Relaxed structures: P-3m1 Ag2F(10-10) on P6/mmm ThNi2(10-11)

5 cells of Ag2F(10-10) on 4 of ThNi2(10-11), with [0001] along [11-2-3]; the film is strained by +2.3% and −3.5% in the plane and +1.7% along its normal. The learned potential PET-MAD placed the film on the substrate, for up to three pairs of terminations. DFT then relaxed up to 6 Å on each side of the interface, with the rest of the substrate held and the rest of the film rigid, and the same atoms of each slab alone.

The interface (50 Ag, 25 F, 40 Ni and 20 Th atoms), relaxed in r2SCAN+rVV10:
135
Lattice="-2.0329 5.1503 0 -14.2301 -5.1503 0 0 0 38.4" pbc="T T F"
Ni -12.18 -2.704 7.129
Ni -8.114 -2.704 7.129
Ni -6.081 2.446 7.129
Ni -2.015 2.446 7.129
Th -14.206 -4.649 7.159
Th -12.173 0.501 7.159
Th -8.107 0.501 7.159
Th -4.041 0.502 7.159
Ni -14.215 -1.595 7.54
Ni -10.149 -1.595 7.54
Ni -6.084 -1.595 7.54
Ni -4.051 3.555 7.54
Ni -14.2 0.193 9.099
Ni -10.134 0.193 9.099
Ni -6.069 0.193 9.099
Ni -2.003 0.193 9.099
Th -12.183 -2.015 9.759
Th -8.117 -2.015 9.759
Th -6.084 3.135 9.759
Th -2.018 3.135 9.759
Ni -14.2 -4.246 10.098
Ni -12.168 0.904 10.098
Ni -8.102 0.904 10.098
Ni -4.036 0.904 10.098
Ni -14.23 -2.64 11.799
Ni -10.164 -2.64 11.799
Ni -8.132 2.51 11.799
Ni -4.066 2.51 11.799
Th -14.23 0.336 12.227
Th -10.164 0.336 12.227
Th -6.099 0.336 12.227
Th -2.033 0.336 12.227
Ni -12.197 -1.838 12.656
Ni -8.132 -1.838 12.656
Ni -6.099 3.312 12.656
Ni -2.033 3.312 12.656
Ni -2.138 4.964 14.339
Ni -4.596 -0.203 14.543
Th -8.216 2.675 14.536
Th -10.142 -2.718 14.595
Th -3.994 2.656 14.634
Th -14.169 -2.525 14.697
Ni -11.973 -0.556 14.759
Ni -7.994 -0.35 14.825
Ni -2.367 0.227 15.229
Ni -14.166 0.378 15.267
Ni -10.095 0.826 15.267
Ni -6.211 1.257 15.566
Ni -5.893 3.549 16.378
Ni -10.077 -1.068 16.525
Ni -8.071 -2.27 16.664
Ni -6.166 -0.81 16.673
Ni -2.094 2.01 16.699
Ni -11.844 -2.681 16.784
Ni -14.157 -2.4 17.248
Th -16.134 -0.172 17.168
Th -8.268 0.943 17.627
Ni -2.441 -0.238 17.69
Th -12.242 0.152 17.848
Th -4.451 1.789 18.076
F -14.361 -0.491 18.684
Ag -4.638 -1.136 18.814
Ag -10.009 -2.13 18.92
F -10.087 0.577 18.974
Ag -7.282 -1.562 19.091
F -6.543 1.323 19.157
Ag -1.325 1.758 19.219
Ag -12.717 -2.95 19.269
F -12.133 -0.483 20
F -4.15 2.185 20.21
Ag -2.438 -0.553 20.381
Ag -14.002 -4.893 20.925
Ag -8.423 -2.985 21.091
Ag -11.148 -3.918 21.216
Ag -7.543 3.104 21.197
Ag -7.637 -0.499 21.792
Ag -10.503 -1.411 21.876
Ag -4.607 0.455 21.865
Ag -13.348 -2.468 21.975
Ag -1.948 1.644 21.987
F -15.341 -1.316 22.487
F -9.579 0.641 22.615
F -6.692 1.499 22.601
F -12.482 -0.372 22.832
F -3.939 2.721 22.802
Ag -1.126 -0.402 23.602
Ag -5.964 3.649 23.609
Ag -12.546 -4.506 23.691
Ag -9.641 -3.429 23.688
Ag -6.816 -2.452 23.68
Ag -14.722 -3.036 24.516
Ag -11.84 -2.007 24.532
Ag -8.975 -0.94 24.505
Ag -6.091 0.036 24.484
Ag -3.31 1.052 24.495
F -13.862 -0.939 25.39
F -11.015 0.092 25.39
F -8.169 1.121 25.39
F -5.323 2.152 25.39
F -2.477 3.182 25.39
Ag -15.908 0.123 26.261
Ag -13.062 1.153 26.261
Ag -10.216 2.183 26.261
Ag -7.37 3.214 26.261
Ag -4.524 4.244 26.261
Ag -13.228 -2.491 27.125
Ag -10.382 -1.461 27.125
Ag -7.536 -0.431 27.125
Ag -4.69 0.599 27.125
Ag -1.844 1.629 27.125
F -15.173 -1.631 28.224
F -12.327 -0.601 28.224
F -9.481 0.429 28.224
F -6.635 1.46 28.224
F -3.789 2.49 28.224
Ag -14.428 0.6 28.74
Ag -11.582 1.63 28.74
Ag -8.736 2.66 28.74
Ag -5.89 3.69 28.74
Ag -3.044 4.72 28.74
Ag -14.521 -3.259 30.021
Ag -11.675 -2.229 30.021
Ag -8.829 -1.199 30.021
Ag -5.983 -0.169 30.021
Ag -3.137 0.861 30.021
Ag -15.626 -0.416 31.049
Ag -12.78 0.614 31.049
Ag -9.934 1.644 31.049
Ag -7.088 2.674 31.049
Ag -4.242 3.704 31.049
F -13.592 -1.521 31.279
F -10.745 -0.491 31.279
F -7.899 0.539 31.279
F -5.053 1.569 31.279
F -2.207 2.599 31.279

The strained slab of P-3m1 Ag2F(10-10) alone (50 Ag and 25 F atoms), relaxed in r2SCAN+rVV10:
75
Lattice="-2.0329 5.1503 0 -14.2301 -5.1503 0 0 0 25.6" pbc="T T F"
F -14.175 -0.356 6.905
F -11.329 0.674 6.905
F -8.482 1.704 6.905
F -5.637 2.734 6.905
F -2.791 3.764 6.905
Ag -14.983 -2.507 7.129
Ag -12.137 -1.477 7.129
Ag -9.291 -0.447 7.129
Ag -6.445 0.583 7.129
Ag -3.599 1.613 7.129
Ag -14.049 -4.815 8.183
Ag -11.203 -3.785 8.183
Ag -8.357 -2.755 8.183
Ag -5.511 -1.725 8.183
Ag -2.665 -0.695 8.183
Ag -13.342 -2.467 9.419
Ag -10.496 -1.437 9.419
Ag -7.65 -0.406 9.419
Ag -4.804 0.624 9.419
Ag -1.958 1.654 9.419
F -15.423 -1.283 9.999
F -12.576 -0.253 9.999
F -9.73 0.777 9.999
F -6.884 1.808 9.999
F -4.038 2.838 9.999
Ag -12.509 -4.496 11.041
Ag -9.663 -3.466 11.041
Ag -6.817 -2.436 11.041
Ag -3.971 -1.406 11.041
Ag -1.125 -0.375 11.041
Ag -14.695 -3.016 11.911
Ag -11.849 -1.986 11.911
Ag -9.003 -0.955 11.911
Ag -6.157 0.075 11.911
Ag -3.311 1.105 11.911
F -13.863 -0.931 12.799
F -11.017 0.099 12.799
F -8.171 1.129 12.799
F -5.325 2.159 12.799
F -2.479 3.189 12.799
Ag -13.877 -5.019 13.669
Ag -11.031 -3.99 13.669
Ag -8.184 -2.959 13.669
Ag -5.339 -1.929 13.669
Ag -2.493 -0.899 13.669
Ag -13.23 -2.484 14.533
Ag -10.384 -1.454 14.533
Ag -7.538 -0.424 14.533
Ag -4.692 0.606 14.533
Ag -1.846 1.637 14.533
F -15.174 -1.623 15.632
F -12.328 -0.593 15.632
F -9.482 0.437 15.632
F -6.636 1.467 15.632
F -3.79 2.497 15.632
Ag -14.43 0.608 16.148
Ag -11.584 1.638 16.148
Ag -8.738 2.668 16.148
Ag -5.892 3.698 16.148
Ag -3.046 4.728 16.148
Ag -14.523 -3.252 17.43
Ag -11.677 -2.222 17.43
Ag -8.831 -1.192 17.43
Ag -5.985 -0.161 17.43
Ag -3.139 0.869 17.43
Ag -15.627 -0.409 18.457
Ag -12.781 0.621 18.457
Ag -9.935 1.651 18.457
Ag -7.089 2.681 18.457
Ag -4.243 3.711 18.457
F -13.593 -1.514 18.687
F -10.747 -0.484 18.687
F -7.901 0.546 18.687
F -5.055 1.576 18.687
F -2.209 2.606 18.687
